Relaxed crystal structures

Ho2PdO4 (Cmce), relaxed in r2SCAN+rVV10:
{"group": "Cmce", "cell": {"a": 11.783, "b": 5.523, "c": 5.52}, "sites": [["Ho", "8d", 0.3412, 0, 0], ["Pd", "4a", 0, 0, 0], ["O", "8e", 0.25, 0.2405, 0.25], ["O", "8f", 0, 0.1781, 0.6782]]}

Pd2InO4 (I41/a), relaxed in r2SCAN+rVV10:
{"group": "I4_1/a", "origin": 2, "cell": {"a": 5.624, "c": 9.932}, "sites": [["Pd", "8c", 0, 0, 0], ["In", "4b", 0, 0.25, 0.625], ["O", "16f", 0.1674, 0.0664, 0.826]]}

PdSbO4 (I41md), relaxed in r2SCAN+rVV10:
{"group": "I4_1md", "cell": {"a": 6.593, "c": 6.347}, "sites": [["Pd", "4a", 0, 0, 0], ["Sb", "4a", 0, 0, 0.4896], ["O", "8b", 0, 0.1935, 0.2517], ["O", "8b", 0, 0.1934, 0.7314]]}

PdSbO4 (Cmmm), relaxed in r2SCAN+rVV10:
{"group": "Cmmm", "cell": {"a": 6.485, "b": 6.646, "c": 3.209}, "sites": [["Pd", "2a", 0, 0, 0], ["Sb", "2c", 0.5, 0, 0.5], ["O", "4h", 0.1971, 0, 0.5], ["O", "4i", 0, 0.3097, 0]]}

LiHoPd6O8 (Pm-3), relaxed in r2SCAN+rVV10:
{"group": "Pm-3", "cell": {"a": 5.714}, "sites": [["Li", "1a", 0, 0, 0], ["Ho", "1b", 0.5, 0.5, 0.5], ["Pd", "6f", 0.2478, 0, 0.5], ["O", "8i", 0.2572, 0.2572, 0.2572]]}

La2Pd2O5 (P42/m), relaxed in r2SCAN+rVV10:
{"group": "P4_2/m", "cell": {"a": 6.682, "c": 5.611}, "sites": [["La", "4j", 0.1077, 0.2634, 0], ["Pd", "4j", 0.4047, 0.6901, 0], ["O", "2e", 0, 0, 0.25], ["O", "8k", 0.2008, 0.594, 0.2424]]}
